Relaxed structures: HgGaSbTe

Films of HgGaSbTe with (11-20) faces were cut to different thicknesses. Each has the bulk's composition, and bare surfaces. Indices refer to the conventional cell of the ordered crystal (R3m). The in-plane lattice was held at the bulk's, and all atoms relaxed.

HgGaSbTe (R3m), relaxed in r2SCAN+D3(BJ):
{"group": "R3m", "cell": {"a": 4.424, "c": 22.203}, "sites": [["Ga", "3a", 0, 0, 0.507], ["Hg", "3a", 0, 0, 0.9991], ["Sb", "3a", 0, 0, 0.8763], ["Te", "3a", 0, 0, 0.3882]]}

The (11-20) surface of HgGaSbTe (R3m), 4.4 Å film, relaxed in r2SCAN:
8
Lattice="7.8684 0.0121 0 -2.5312 7.2854 0 0 0 15.2161" pbc="T T F"
Sb 4.134 2.631 6.222
Te -0.734 6.342 6.228
Hg 6.438 3.726 7.239
Ga 3.871 0.228 7.29
Ga 2.605 3.871 7.926
Hg 7.703 0.083 7.977
Te 0.532 2.7 8.988
Sb 2.868 6.273 8.994

The (11-20) surface of HgGaSbTe (R3m), 4.4 Å film, relaxed in PBEsol:
8
Lattice="7.7969 -0.0001 0 -2.5194 7.2515 0 0 0 15.2161" pbc="T T F"
Sb 4.104 2.59 6.207
Te -0.761 6.315 6.243
Hg 6.379 3.724 7.22
Ga 3.843 0.211 7.312
Ga 2.583 3.837 7.904
Hg 7.638 0.098 7.996
Te 0.499 2.689 8.973
Sb 2.844 6.215 9.009

The (11-20) surface of HgGaSbTe (R3m), 4.4 Å film, relaxed in r2SCAN+D3(BJ):
8
Lattice="7.8312 0.0172 0 -2.5144 7.2371 0 0 0 15.2161" pbc="T T F"
Sb 4.111 2.628 6.21
Te -0.725 6.296 6.209
Hg 6.414 3.697 7.246
Ga 3.852 0.233 7.283
Ga 2.594 3.852 7.933
Hg 7.672 0.078 7.97
Te 0.532 2.677 9.007
Sb 2.854 6.247 9.006

The (11-20) surface of HgGaSbTe (R3m), 6.6 Å film, relaxed in r2SCAN:
12
Lattice="7.8684 0.0121 0 -2.5312 7.2854 0 0 0 17.4322" pbc="T T F"
Sb 3.868 2.755 6.287
Te -0.836 6.468 6.254
Hg 6.326 3.777 6.886
Ga 3.937 0.233 7.022
Te 0.401 2.741 8.716
Ga 2.975 3.466 8.716
Sb 2.991 6.212 8.716
Hg -2.232 7.17 8.716
Ga 3.937 0.233 10.41
Hg 6.326 3.777 10.546
Sb 3.868 2.755 11.145
Te -0.836 6.468 11.178

The (11-20) surface of HgGaSbTe (R3m), 6.6 Å film, relaxed in PBEsol:
12
Lattice="7.7969 -0.0001 0 -2.5194 7.2515 0 0 0 17.4322" pbc="T T F"
Sb 3.817 2.729 6.289
Te -0.855 6.441 6.273
Hg 6.255 3.771 6.904
Ga 3.915 0.223 7.054
Te 0.367 2.724 8.716
Ga 2.947 3.417 8.716
Sb 2.986 6.151 8.716
Hg -2.189 7.148 8.716
Ga 3.915 0.223 10.378
Hg 6.255 3.771 10.529
Sb 3.817 2.729 11.143
Te -0.855 6.441 11.159

The (11-20) surface of HgGaSbTe (R3m), 6.6 Å film, relaxed in r2SCAN+D3(BJ):
12
Lattice="7.8312 0.0172 0 -2.5144 7.2371 0 0 0 17.4322" pbc="T T F"
Te -0.833 6.427 6.248
Sb 3.842 2.753 6.282
Hg 6.303 3.745 6.889
Ga 3.919 0.239 7.019
Te 0.402 2.719 8.716
Ga 2.967 3.45 8.716
Sb 2.982 6.18 8.716
Hg -2.203 7.105 8.716
Ga 3.919 0.239 10.414
Hg 6.303 3.745 10.543
Sb 3.842 2.753 11.15
Te -0.833 6.427 11.184

The (11-20) surface of HgGaSbTe (R3m), 8.9 Å film, relaxed in r2SCAN:
16
Lattice="7.8684 0.0121 0 -2.5312 7.2854 0 0 0 19.6482" pbc="T T F"
Te -0.839 6.42 6.131
Sb 3.918 2.778 6.283
Hg 6.365 3.753 7.046
Ga 3.817 0.275 7.098
Hg -2.438 7.248 8.333
Ga 2.924 3.598 8.609
Sb 2.866 6.302 8.786
Te 0.405 2.755 8.875
Te -0.861 6.397 10.773
Sb 4.131 2.66 10.862
Ga 1.659 7.24 11.039
Hg -1.172 3.605 11.315
Hg 7.631 0.11 12.603
Ga 2.551 3.917 12.55
Sb 2.653 6.421 13.366
Te 0.426 2.777 13.517

The (11-20) surface of HgGaSbTe (R3m), 8.9 Å film, relaxed in PBEsol:
16
Lattice="7.7969 -0.0001 0 -2.5194 7.2515 0 0 0 19.6482" pbc="T T F"
Te -0.868 6.401 6.166
Sb 3.873 2.747 6.285
Hg 6.293 3.764 7.046
Ga 3.79 0.264 7.139
Hg -2.392 7.211 8.397
Ga 2.897 3.557 8.612
Sb 2.846 6.247 8.808
Te 0.372 2.74 8.864
Sb 4.106 2.621 10.84
Te -0.888 6.366 10.785
Ga 1.637 7.183 11.037
Hg -1.132 3.585 11.251
Ga 2.531 3.89 12.51
Hg 7.553 0.138 12.602
Sb 2.613 6.373 13.364
Te 0.392 2.775 13.482

The (11-20) surface of HgGaSbTe (R3m), 8.9 Å film, relaxed in r2SCAN+D3(BJ):
16
Lattice="7.8312 0.0172 0 -2.5144 7.2371 0 0 0 19.6482" pbc="T T F"
Te -0.83 6.37 6.123
Sb 3.897 2.776 6.281
Ga 3.794 0.281 7.1
Hg 6.341 3.722 7.069
Hg -2.419 7.192 8.322
Ga 2.914 3.582 8.608
Sb 2.854 6.271 8.793
Te 0.408 2.732 8.895
Te -0.85 6.351 10.753
Sb 4.111 2.653 10.856
Ga 1.657 7.201 11.04
Hg -1.162 3.574 11.327
Ga 2.537 3.9 12.548
Hg 7.598 0.103 12.579
Sb 2.639 6.394 13.368
Te 0.427 2.752 13.525

The (11-20) surface of HgGaSbTe (R3m), 11.1 Å film, relaxed in r2SCAN:
20
Lattice="7.8684 0.0121 0 -2.5312 7.2854 0 0 0 21.8643" pbc="T T F"
Te -0.866 6.494 6.17
Sb 3.843 2.78 6.308
Hg 6.281 3.841 6.912
Ga 3.841 0.275 7.096
Hg -2.368 7.212 8.522
Te 0.355 2.772 8.687
Ga 2.888 3.572 8.669
Sb 2.896 6.278 8.758
Sb 4.044 2.686 10.932
Hg -1.236 3.592 10.932
Te -0.869 6.444 10.932
Ga 1.669 7.284 10.932
Sb 2.896 6.278 13.106
Te 0.355 2.772 13.178
Ga 2.888 3.572 13.195
Hg -2.368 7.212 13.342
Ga 3.841 0.275 14.768
Hg 6.281 3.841 14.953
Sb 3.843 2.78 15.556
Te -0.866 6.494 15.694

The (11-20) surface of HgGaSbTe (R3m), 11.1 Å film, relaxed in PBEsol:
20
Lattice="7.7969 -0.0001 0 -2.5194 7.2515 0 0 0 21.8643" pbc="T T F"
Te -0.887 6.47 6.205
Sb 3.792 2.754 6.323
Hg 6.207 3.84 6.934
Ga 3.819 0.266 7.139
Hg -2.328 7.189 8.552
Te 0.319 2.755 8.693
Ga 2.854 3.535 8.682
Sb 2.881 6.227 8.779
Sb 4.005 2.66 10.932
Hg -1.212 3.578 10.932
Te -0.884 6.403 10.932
Ga 1.649 7.239 10.932
Sb 2.881 6.227 13.086
Te 0.319 2.755 13.171
Ga 2.854 3.535 13.183
Hg -2.328 7.189 13.312
Ga 3.819 0.266 14.726
Hg 6.207 3.84 14.93
Sb 3.792 2.754 15.541
Te -0.887 6.47 15.659

The (11-20) surface of HgGaSbTe (R3m), 11.1 Å film, relaxed in r2SCAN+D3(BJ):
20
Lattice="7.8312 0.0172 0 -2.5144 7.2371 0 0 0 21.8643" pbc="T T F"
Te -0.863 6.451 6.175
Sb 3.818 2.777 6.312
Hg 6.257 3.811 6.933
Ga 3.822 0.28 7.103
Hg -2.344 7.152 8.533
Te 0.357 2.751 8.703
Ga 2.878 3.555 8.676
Sb 2.886 6.245 8.767
Sb 4.022 2.675 10.932
Hg -1.231 3.566 10.932
Te -0.858 6.403 10.932
Ga 1.67 7.242 10.932
Sb 2.886 6.245 13.097
Te 0.357 2.751 13.162
Ga 2.878 3.555 13.189
Hg -2.344 7.152 13.331
Ga 3.822 0.28 14.761
Hg 6.257 3.811 14.931
Sb 3.818 2.777 15.552
Te -0.863 6.451 15.689
